Relaxed surfaces of Li2Ag8Mg5Pb5S20 (I-4)

Miller indices refer to the conventional cell with roughly a = 13.0 Å, c = 11.3 Å. A slab's termination, or an adsorbate's site, needn't be the most stable one. Unless it was free, the lattice is the bulk crystal's, which may come from another functional.

A (120) slab (32 Ag, 8 Li, 20 Mg, 20 Pb and 80 S atoms), relaxed in r2SCAN+rVV10 with the first 60 atoms held:
160
Lattice="11.3385 0 0 0 29.0384 0 0 0 26.1925" pbc="T T F"
Mg 0 2.904 11.644
Li 5.669 2.904 11.644
Ag 2.89 5.74 11.635
Pb 8.464 5.821 11.638
Mg 11.32 8.684 11.64
Ag 2.779 11.625 11.577
Ag 5.641 14.568 11.609
Li 2.835 17.423 11.644
Pb 8.504 17.423 11.644
Mg 0.018 20.331 11.617
Pb 8.544 23.224 11.631
Ag 5.698 26.099 11.595
Mg 11.32 26.162 11.648
Ag 2.89 0.068 11.653
Ag 5.698 8.747 11.693
Pb 8.544 11.622 11.657
Mg 0.018 14.515 11.671
Ag 5.641 20.278 11.68
Ag 2.779 23.222 11.712
Pb 8.464 29.025 11.651
S 9.964 1.459 13.046
S 1.461 15.946 13.018
S 9.974 18.917 13.048
S 1.383 27.596 13.037
S 4.379 1.492 13.115
S 1.375 4.306 13.089
S 6.959 4.374 13.057
S 4.305 7.218 13.144
S 9.877 7.338 13.071
S 1.364 10.116 13.055
S 4.286 13.008 13.086
S 9.956 13.127 13.106
S 7.034 16.019 13.138
S 4.208 18.796 13.121
S 1.29 21.76 13.136
S 7.044 21.829 13.103
S 10.048 24.643 13.078
S 4.295 24.676 13.146
S 7.13 10.189 13.175
S 7.052 27.577 13.156
Ag 8.448 2.913 14.48
Ag 11.31 5.857 14.513
Pb 2.835 8.712 14.548
Li 8.504 8.712 14.548
Mg 5.688 11.619 14.521
Pb 2.875 14.513 14.535
Ag 0.028 17.388 14.499
Li 0 23.231 14.548
Mg 5.669 23.231 14.548
Pb 2.794 26.148 14.542
Ag 8.559 26.067 14.539
Mg 5.651 29.011 14.544
Ag 0.028 0.035 14.597
Pb 2.875 2.91 14.561
Mg 5.688 5.804 14.575
Ag 11.31 11.566 14.583
Ag 8.448 14.51 14.616
Mg 5.651 17.45 14.552
Pb 2.794 20.314 14.555
Ag 8.559 20.395 14.557
S 1.418 4.7 7.069
S 4.882 2.282 7.236
S 6.272 3.856 7.176
S 6.243 9.532 7.237
S 6.092 15.286 7.242
S 6.131 21.008 7.24
S 4.836 7.954 7.357
S 4.614 24.833 7.424
S 4.742 13.679 7.511
S 4.779 19.397 7.459
Pb 2.711 26.389 8.187
Pb 2.612 20.777 8.443
Pb 2.815 3.442 8.541
Pb 2.65 9.193 8.535
Pb 2.566 15.048 8.538
Mg 5.605 5.927 8.631
Mg 5.609 11.579 8.707
Mg 5.461 23.001 8.749
Li 5.975 26.206 8.711
Mg 5.548 17.332 8.757
Ag 7.994 3.602 8.859
Ag 7.769 15.052 8.947
Ag 7.854 20.801 8.922
Ag 7.906 9.287 8.982
Ag 0.46 5.68 9.138
Mg 5.291 0.745 9.158
Li 11.254 11.785 9.183
Ag 0.096 17.409 9.768
Ag 0.248 23.242 9.842
Ag 0.176 29.007 9.837
S 4.444 27.723 9.902
S 7.057 7.184 10.107
S 9.934 10.1 10.116
S 7.074 12.936 10.135
S 1.388 13.231 10.118
S 7.051 18.741 10.122
S 9.873 21.619 10.105
S 7.04 24.472 10.051
S 7.177 1.632 10.249
S 1.663 1.755 10.165
S 9.951 4.351 10.157
S 4.42 4.461 10.192
S 4.303 10.262 10.214
S 9.805 15.753 10.152
S 9.785 27.432 10.159
S 1.586 7.499 10.283
S 4.156 16.124 10.28
S 1.621 19.086 10.272
S 4.148 21.746 10.291
S 1.649 25.064 10.268
S 7.319 1.07 15.924
S 9.817 4.388 15.901
S 7.29 7.049 15.92
S 9.825 10.01 15.912
S 7.255 18.636 15.91
S 1.508 24.503 15.943
S 4.135 10.382 16.041
S 9.972 15.873 15.978
S 10.089 21.673 16.001
S 4.282 21.783 16.035
S 7.332 24.38 16.028
S 4.115 27.741 16.034
S 1.371 1.663 16.142
S 4.203 4.516 16.087
S 1.381 7.393 16.07
S 7.057 12.904 16.074
S 1.405 13.199 16.057
S 4.264 16.034 16.077
S 1.388 18.95 16.085
S 10.113 27.45 16.29
Ag 5.917 2.892 16.35
Ag 5.766 8.725 16.424
Ag 5.845 26.166 16.355
Li 5.585 14.349 17.009
Mg 10.96 25.39 17.035
Ag 6.129 20.455 17.054
Ag 2.099 11.083 17.245
Ag 2.237 16.847 17.211
Ag 2.184 5.333 17.271
Ag 2.325 22.532 17.334
Mg 11.131 3.134 17.443
Mg 11.217 8.803 17.436
Mg 11.278 14.555 17.486
Li 0.306 28.967 17.482
Mg 11.274 20.208 17.562
Pb 8.281 5.357 17.75
Pb 8.235 11.086 17.655
Pb 8.319 16.941 17.657
Pb 8.485 22.693 17.651
Pb 8.381 28.784 18.005
S 10.449 6.738 18.733
S 10.411 12.456 18.682
S 10.283 1.302 18.769
S 10.505 18.181 18.835
S 0.462 5.127 18.952
S 0.422 10.849 18.951
S 0.574 16.602 18.955
S 0.603 22.278 19.017
S 10.551 23.853 18.956
S 7.087 21.435 19.123

A (101) slab (16 Ag, 4 Li, 10 Mg, 10 Pb and 40 S atoms), relaxed in r2SCAN+rVV10 with the first 40 atoms held:
80
Lattice="10.7918 0 0 -2.9782 10.3727 0 0 0 31.3025" pbc="T T F"
S 9.064 3.739 11.505
Ag 6.719 4.666 11.651
S 0.356 0.49 11.77
Li 8.935 1.399 12.078
S -0.28 7.455 12.22
Pb 8.204 8.438 12.469
S 1.939 4.21 12.72
Mg -0.315 5.125 12.936
S 4.277 0.865 13.21
Ag 1.895 1.743 13.332
S 3.594 7.88 13.493
Ag 1.238 8.756 13.747
S 5.846 4.461 14.03
Pb 3.539 5.464 14.214
S 8.077 1.287 14.331
Mg 5.798 2.103 14.66
S 7.47 8.253 14.876
Ag 5.125 9.228 15.011
S -1.085 4.954 15.244
Ag 7.338 5.818 15.551
S 1.142 1.519 15.751
Pb 9.623 2.521 15.897
S 0.409 8.655 16.135
Mg -1.857 9.528 16.349
S 2.776 5.302 16.613
Ag 0.417 6.217 16.86
S 5.084 1.935 16.985
Ag 2.748 2.843 17.189
S 4.325 8.914 17.405
Pb 2.01 9.878 17.653
S 6.507 5.593 17.915
Mg 4.277 6.566 18.065
S 8.8 2.385 18.277
Li 6.517 3.22 18.484
S 8.113 9.314 18.634
Ag 5.81 10.323 18.908
S -0.364 5.966 19.249
Pb 8.089 6.903 19.376
S 1.802 2.635 19.538
Mg -0.441 3.573 19.734
S 5.725 5.746 7.357
Pb 3.096 5.712 7.57
S 8.372 2.544 7.743
S 7.847 9.583 8.082
Mg 6.393 3.718 8.32
S -1.092 6.417 8.289
Ag 7.271 7.301 8.472
Ag 8.9 0.352 8.811
S 1.356 3.052 8.783
Pb -0.914 4.084 9.101
S 0.587 10.12 9.212
Mg 1.346 0.678 9.509
S 2.666 6.962 9.783
Li 0.351 7.731 9.822
S 5.034 3.369 10.24
Ag 2.73 4.515 10.346
S 7.423 0.046 10.757
Pb 5.033 0.903 10.806
S 6.616 7.109 10.971
Mg 4.341 7.994 11.152
S 0.997 9.595 19.915
S 3.398 6.374 20.338
Ag 1.624 0.262 20.395
S 5.657 2.754 20.748
Li 1.176 7.33 20.676
Pb 3.44 3.925 21.008
S 4.799 10.28 21.246
Ag 5.117 7.877 21.296
Mg 5.425 0.36 21.477
Ag 7.218 4.344 21.699
S 7.353 6.822 21.843
S 9.487 3.365 22.034
S 0.611 0.097 22.705
Mg -1.655 8.25 22.684
Ag 0.797 3.753 23.003
S 0.686 7.967 23.041
Pb 8.985 1.051 23.276
Ag 2.627 1.385 23.282
S 3.101 3.791 23.508
S 1.342 9.912 23.54

A (211) slab (16 Ag, 4 Li, 10 Mg, 10 Pb and 40 S atoms), relaxed in r2SCAN+rVV10 with the first 31 atoms held:
80
Lattice="10.7918 0 0 -1.8572 17.1394 0 0 0 24.5688" pbc="T T F"
Pb 6.967 8.569 10.368
S -0.858 12.075 10.352
S 2.999 13.51 10.467
Li 0 9.84 10.648
S 6.941 14.773 10.781
Ag 3.752 11.118 10.889
Mg 7.655 12.47 11.139
S -0.134 16.098 11.125
S 5.517 0.235 11.271
S 9.391 1.482 11.503
Pb 0.688 13.737 11.454
Ag 4.605 15.051 11.67
S 2.473 2.785 11.823
Li 8.374 16.373 11.94
S 6.349 4.194 12.082
Mg 3.274 0.508 12.19
S 10.079 5.482 12.379
Pb 7.083 1.811 12.462
S 3.204 6.768 12.533
Ag 0.117 3.11 12.675
S 6.992 8.026 12.832
Ag 4.004 4.409 13.042
S 0.129 9.459 13.027
Mg 7.814 5.766 13.232
S 3.796 10.708 13.397
Pb 0.888 7.095 13.475
S 7.704 12.034 13.541
Ag 4.689 8.382 13.816
Ag 8.576 9.68 13.939
S 0.772 13.285 13.933
S 4.633 14.677 14.168
S 5.013 14.278 7.148
S 8.955 15.34 7.14
Pb 3.114 7.918 7.477
S 1.886 16.737 7.694
S 7.776 0.863 8.027
S 0.726 1.998 8.238
S 4.639 3.359 8.243
Pb 6.788 15.694 8.338
Ag 5.474 12.346 8.389
Mg 3.145 14.962 8.513
Ag -1.244 13.605 8.592
Ag -0.384 16.775 8.652
Ag 5.385 1.06 8.753
S 8.607 4.648 8.86
S 1.682 5.997 8.98
Mg 9.305 2.393 9.209
Pb 2.406 3.481 9.334
S 5.191 7.062 9.259
S 9.194 8.561 9.33
S 2.269 9.554 9.387
Ag 6.305 4.607 9.489
Ag 10.061 6.306 9.931
S 6.123 10.94 10.143
Mg 3.019 7.517 10.378
Mg 1.535 10.999 14.306
Ag 9.149 13.842 14.274
Ag 2.245 15.21 14.42
S 8.539 16.174 14.385
S 3.354 0.35 14.611
Pb 5.391 12.302 14.556
Mg 6.257 16.304 14.777
S 7.174 1.354 14.99
S 0.398 2.686 15.257
Li 4.903 1.862 15.424
Ag 8.823 3.23 15.365
S 4.303 4.091 15.585
Mg 1.985 4.36 15.62
S 7.862 5.472 15.633
S 1.258 6.63 15.977
Pb 1.172 0.305 16.099
Ag 9.635 6.997 16.221
S 4.913 8.049 16.36
S 8.898 9.332 16.483
Li 2.6 8.477 16.715
Mg 6.501 9.777 16.655
S 1.309 10.565 16.698
S -0.68 10.992 16.999
S 5.67 11.96 16.967
Pb 5.724 5.651 17.181

A (130) slab (24 Ag, 6 Li, 15 Mg, 15 Pb and 60 S atoms), relaxed in r2SCAN+rVV10 with the first 57 atoms held:
120
Lattice="11.3385 0 0 -5.6692 20.5333 0 0 0 28.7819" pbc="T T F"
Ag 8.448 3.697 11.427
Mg 5.688 0.822 11.742
S 4.295 11.088 11.718
Ag -0.028 0.778 11.811
S -1.29 11.13 11.782
S 7.052 8.215 12.12
S 1.383 8.212 12.24
Pb -2.835 18.48 12.18
Li 2.835 18.48 12.18
Ag 5.641 15.649 12.549
S -1.375 5.339 12.641
S 4.379 5.297 12.578
Mg 0.018 15.605 12.618
Ag 2.779 12.73 12.933
S 1.375 2.515 13.001
S 6.959 2.451 13.043
Pb -2.794 12.739 13.013
Mg -0.018 9.829 13.412
S 4.208 20.048 13.448
S -1.364 20.157 13.359
Ag 5.698 9.898 13.455
S 1.461 17.212 13.748
Ag 2.89 6.913 13.823
Pb 8.464 6.993 13.814
S -4.305 17.301 13.857
Mg 0 4.107 14.233
Li 5.669 4.107 14.233
S 4.286 14.313 14.232
S -1.383 14.434 14.235
Ag 2.89 1.3 14.643
S 1.364 11.445 14.609
Pb 8.464 1.22 14.652
S 7.13 11.535 14.718
S -1.461 8.698 15.019
Ag 0.028 18.849 15.011
S 4.305 8.59 15.108
Mg 5.651 18.918 15.055
S 6.959 5.762 15.423
S 1.375 5.699 15.465
Ag -2.89 16.016 15.534
Pb 2.875 16.008 15.453
S 9.964 2.875 15.825
Mg 5.688 13.142 15.848
S 4.379 2.917 15.888
Ag -0.028 13.098 15.918
S 1.383 0.001 16.226
S 7.052 -0.001 16.347
Li -2.835 10.267 16.286
Pb 2.835 10.267 16.286
Ag -0.028 7.436 16.655
Mg 5.688 7.392 16.725
S 4.379 17.617 16.685
S -1.375 17.659 16.748
Ag 8.448 4.517 17.039
Pb 2.875 4.526 17.12
S 1.375 14.835 17.108
S 6.959 14.771 17.15
S 0.706 0.774 7.416
S 4.902 19.841 7.78
S 6.117 15.669 8.123
Pb 8.321 0.8 8.523
S 4.753 14.138 8.637
Mg 0.338 2.69 8.963
S 6.347 9.976 8.974
Ag 2.474 0.746 9.162
S 4.974 8.406 9.314
Mg 5.58 17.906 9.303
Pb 2.597 15.673 9.44
S 1.558 4.704 9.519
S 6.928 4.66 9.787
Ag -3.559 15.703 9.873
S 4.35 1.977 10.049
Mg 5.63 12.186 10.073
S 9.829 2.045 10.234
Pb 2.683 9.625 10.314
Ag 0.099 18.212 10.314
Li -0.014 12.58 10.495
S -4.342 19.511 10.512
S 1.643 19.928 10.572
Ag 8.06 10.057 10.728
Mg 5.842 6.492 10.848
S -1.527 16.618 10.93
S 4.177 16.995 11.009
Ag 0.527 6.163 11.211
Pb 2.963 3.638 11.341
S 7.037 13.774 11.324
S 1.424 14.133 11.267
Ag 10.863 1.214 17.414
S -1.589 11.813 17.429
Mg 5.441 1.445 17.562
S 4.152 12.109 17.553
S 7.321 8.79 17.885
S 1.291 9.264 17.958
Ag 5.8 10.533 18.149
Li 5.487 16.214 18.12
Pb -3.288 18.931 18.078
Ag 2.942 19.514 18.155
S -1.462 6.096 18.4
Mg 0.11 16.503 18.351
S 4.206 6.361 18.452
S 7.151 2.788 18.715
S 1.087 3.434 18.71
Ag 2.139 13.031 18.673
Ag 5.925 4.769 18.871
Pb -3.15 13.205 18.967
S 3.763 0.514 19.089
Mg -0.144 10.925 19.1
Ag 2.319 7.567 19.48
Ag -0.115 19.539 19.475
S 10.408 0.256 19.598
S 1.585 17.959 19.575
Li 1.533 1.206 19.819
S -0.944 14.625 19.798
Pb 9.479 2.638 19.933
Mg 0.221 5.632 19.994
Pb 8.313 7.481 19.971
S 0.391 13.085 20.343
S 1.506 3.701 20.737
S -0.885 9.09 20.712
S 0.599 7.702 21.259

A (301) slab (24 Ag, 6 Li, 15 Mg, 15 Pb and 60 S atoms), relaxed in r2SCAN+rVV10 with the first 47 atoms held:
120
Lattice="12.9864 0 0 -6.4932 18.2051 0 0 0 27.5639" pbc="T T F"
Ag 7.738 5.575 11.46
S 9.757 7.102 11.664
Pb 5.183 8.704 11.676
S 7.099 10.344 11.756
Mg 2.589 11.789 11.87
S 4.547 13.234 12.088
Li 0 14.892 12.103
S 1.889 16.428 12.274
Ag -2.569 17.958 12.266
S 5.905 1.311 12.44
Pb 1.31 2.951 12.502
S 3.304 4.492 12.58
Mg -1.325 6.007 12.724
S 0.588 7.522 12.815
Ag 9.026 9.193 12.913
S -1.964 10.76 13.052
Li 6.493 12.244 13.114
S -4.547 13.666 13.22
Pb 3.887 15.322 13.342
S 5.828 16.934 13.358
Mg 7.818 0.242 13.517
S 9.722 1.765 13.578
Ag 5.217 3.344 13.801
S 7.159 4.986 13.852
Ag 2.569 6.477 13.983
S 4.593 7.995 14.024
Pb 0 9.596 14.125
S 1.964 11.179 14.15
Mg -2.589 12.734 14.345
S -0.707 14.283 14.358
Ag -5.217 15.744 14.489
S -3.304 17.413 14.635
Ag 11.741 0.761 14.748
S 0.707 2.343 14.873
Pb 9.099 3.795 14.938
S -1.889 5.33 14.997
Mg 6.493 6.948 15.136
S 8.393 8.469 15.268
Ag 3.961 10.103 15.298
S 5.888 11.733 15.393
Ag 1.245 13.187 15.505
S 3.264 14.715 15.708
Pb -1.31 16.316 15.72
S 0.606 17.957 15.8
Mg 2.589 1.196 15.914
S 4.547 2.641 16.133
Li 0 4.3 16.147
S -0.442 14.779 7.328
S 8.339 8.962 8.237
Ag -1.918 13.247 8.326
S -3.888 17.025 8.279
Pb 1.726 13.769 8.372
S 4.168 15.702 8.476
S 6.813 0.042 8.624
Mg -1.395 16.508 8.74
S 4.829 11.296 8.924
S 4.365 3.074 8.985
S 1.924 5.99 9.121
Ag 3.127 1.01 9.294
S -0.534 9.432 9.279
Li 0.176 4.599 9.355
Mg 7.283 10.782 9.401
S -5.215 15.875 9.385
S 4.5 17.508 9.44
S -3.584 12.176 9.631
Ag 4.731 13.71 9.675
S 8.31 3.719 9.777
Pb -2.815 8.736 9.793
Pb 6.414 2.104 10.041
Ag 2.085 17.464 10.064
Mg 3.844 5.146 10.225
S 3.567 10.167 10.153
S 5.778 6.687 10.345
Ag 0.825 7.684 10.338
Ag -1.106 11.477 10.692
S 0.835 13.049 10.766
Pb -3.74 14.363 10.947
Mg 6.401 17.352 11.006
S -1.791 15.917 11.069
S 1.705 0.757 11.351
S -0.776 3.986 11.414
Ag 9.833 3.014 11.459
S 1.849 5.871 16.31
S -0.714 8.869 16.41
Pb 7.887 10.644 16.401
Ag 10.311 7.199 16.521
S -3 12.041 16.673
Mg 5.187 13.633 16.799
S 7.041 15.171 16.87
Li 6.459 1.668 16.986
S 11.195 0.074 17.107
Ag 2.604 16.826 17.089
S 8.464 2.999 17.28
S 5.673 6.374 17.331
Ag -3.714 14.333 17.3
Mg 1.315 7.935 17.454
Pb 3.689 4.585 17.728
S 3.129 9.535 17.664
Ag 7.79 5.336 17.842
Ag -0.946 11.007 17.804
Mg 10.661 2.228 17.882
S 0.81 12.733 17.987
Ag 5.421 8.74 18.101
S -1.84 15.763 18.093
S 2.191 0.413 18.199
S -0.788 3.955 18.437
Ag 0.882 2.314 18.489
Mg 0.385 14.997 18.639
Pb 6.563 17.085 18.647
S 9.619 6.619 18.905
S 7.561 9.963 18.863
Mg -3.183 8.954 19.008
S 4.697 12.904 19.068
Ag 3.469 14.912 19.297
Pb 2.498 11.321 19.495
S 1.879 16.615 19.496
Li 6.736 12.039 19.559
S 0.188 7.878 19.738
S -1.041 9.565 20.008
Pb -1.397 5.723 20.351

A (100) slab (16 Ag, 4 Li, 10 Mg, 10 Pb and 40 S atoms), relaxed in r2SCAN+rVV10 with the first 28 atoms held:
80
Lattice="11.3385 0 0 0 12.9864 0 0 0 27.3466" pbc="T T F"
Pb 8.544 2.606 11.728
Mg 11.32 9.082 11.713
Ag 2.779 2.533 11.761
Ag 5.698 9.062 11.793
S 7.13 4.604 12.331
S 1.364 4.529 12.45
S 10.048 11.04 12.432
S 4.295 11.086 12.372
Li 0 0 13.038
Mg 5.669 0 13.038
Pb 2.835 6.493 13.038
Li 8.504 6.493 13.038
S 10.048 1.947 13.643
S 1.364 8.457 13.626
S 4.295 1.9 13.703
S 7.13 8.382 13.745
Ag 5.698 3.924 14.283
Pb 8.544 10.38 14.348
Ag 2.779 10.454 14.314
Mg 11.32 3.904 14.362
S 9.877 5.786 14.927
S 7.044 12.321 14.938
S 4.305 5.905 15.001
S 1.29 12.381 14.984
Pb 2.794 1.31 15.644
Ag 8.559 1.276 15.57
Ag 11.31 7.738 15.607
Mg 5.688 7.818 15.627
S 1.184 2.16 7.287
S 10.352 8.185 7.535
Ag 3.028 0.786 7.748
S 0.309 6.658 8.08
S 9.268 12.54 8.205
S 4.46 12.012 8.354
S 6.856 6.058 8.471
Pb 2.2 4.155 8.645
Ag 10.732 10.6 8.586
Mg 11.11 1.017 8.907
Ag 8.657 4.606 8.855
Mg 6.839 12.382 8.879
Pb 8.368 7.97 9.21
Ag 2.146 7.381 9.579
S 6.873 9.914 9.7
S 4.304 3.127 9.751
S 1.401 9.837 9.82
S 10.193 3.143 9.873
Mg 5.597 5.063 10.398
Pb 2.914 11.794 10.387
Ag 11.287 5.483 10.48
Ag 8.792 11.576 10.522
S 1.222 0.607 10.973
S 4.189 7.071 10.976
S 7.02 0.654 11.112
S 9.745 7.315 11.262
S 4.145 9.564 16.136
S 1.22 3.194 16.348
S 6.988 3.226 16.401
S 9.816 9.816 16.46
Ag 3.472 4.473 16.648
Ag 5.579 11.502 16.823
Pb 8.574 5.135 16.977
Mg 11.317 11.797 17.027
S 4.38 0.704 17.525
S 6.97 7.017 17.585
S 9.979 0.728 17.672
Ag 7.683 9.501 17.796
S 0.964 7.17 17.875
Pb 2.641 8.961 18.111
Mg 5.475 2.754 18.418
Mg 1.339 4.78 18.385
Pb 7.828 12.694 18.636
S 1.559 11.094 18.779
S 10.202 4.859 18.916
Li 5.151 6.378 19.046
S 3.747 4.414 19.077
Li 3.73 12.01 19.118
S 5.809 10.258 19.332
Ag 8.834 3.007 19.48
S 4.54 8.685 19.871
S 6.929 1.706 20.053

A (121) slab (16 Ag, 4 Li, 10 Mg, 10 Pb and 40 S atoms), relaxed in r2SCAN+rVV10 with the first 30 atoms held:
80
Lattice="10.7918 0 0 1.8572 17.1394 0 0 0 24.2392" pbc="T T F"
S 1.485 10.3 10.433
S 9.045 0.011 10.539
S 2.958 3.42 10.513
S 7.587 6.826 10.564
S 6.236 13.653 10.616
Mg 9.093 2.369 11.168
Mg 2.978 5.766 11.172
Mg 7.636 9.19 11.16
Mg 1.562 12.617 11.205
Mg 6.271 16.029 11.157
S 0.713 6.417 11.793
S 5.406 9.959 11.776
S 10.111 13.332 11.843
S 4.018 16.715 11.8
S 6.814 2.913 11.86
Ag 11.496 8.892 12.379
Ag 2.205 2.019 12.498
Ag 6.788 5.361 12.482
Li 5.396 12.3 12.465
Ag 10.029 15.787 12.5
S 10.614 2.72 13.042
S 9.137 9.562 13.05
S 4.443 6.138 13.085
S 3.113 12.92 13.061
S 7.685 16.518 13.088
Ag 4.575 8.585 13.713
Ag 3.125 15.346 13.726
Li 5.956 1.693 13.757
Ag 10.675 5.14 13.814
Ag 9.165 11.981 13.775
S 0.917 0.457 7.635
S 4.287 10.701 7.607
Li 8.105 3.612 7.655
S 5.804 3.755 7.676
S 10.408 7.354 7.708
S 8.924 14.064 7.655
Ag 3.202 0.32 8.146
Ag 6.568 10.542 8.149
Ag 1.881 7.078 8.212
Ag 11.217 13.952 8.17
Li 10.778 9.52 8.714
Ag 6.17 5.767 8.935
Ag 4.749 12.736 8.926
Ag 1.299 2.511 8.984
Ag 9.393 16.105 8.953
S 5.286 0.158 9.214
S 9.834 3.657 9.206
S 3.958 7.07 9.298
S 8.628 10.435 9.269
S 2.495 13.897 9.274
Pb 3.836 9.576 9.848
Pb 5.299 2.645 9.871
Pb 9.925 6.129 9.859
Pb 8.562 12.929 9.904
Pb 2.442 16.401 9.86
S 2.232 9.284 14.344
S 6.837 12.747 14.312
S 3.773 2.431 14.42
S 8.349 5.885 14.384
S 11.629 16.164 14.385
Pb 9.711 1.491 15.109
Pb 8.318 8.336 15.149
Pb 2.22 11.723 15.144
Pb 6.864 15.182 15.121
Pb 3.669 4.883 15.181
S 7.379 2.109 15.644
Mg 2.427 1.027 15.818
S 1.346 5.476 15.821
Mg 1.044 7.848 15.847
S 5.999 8.962 15.77
S 10.688 12.354 15.752
Mg 10.393 14.721 15.841
S 4.549 15.791 15.775
Mg 7.164 4.469 15.906
Mg 5.73 11.335 15.897
S 0.491 1.779 16.943
S 5.23 5.225 17.021
S 9.903 8.581 16.983
S 3.756 11.978 17.019
S 8.436 15.389 16.97
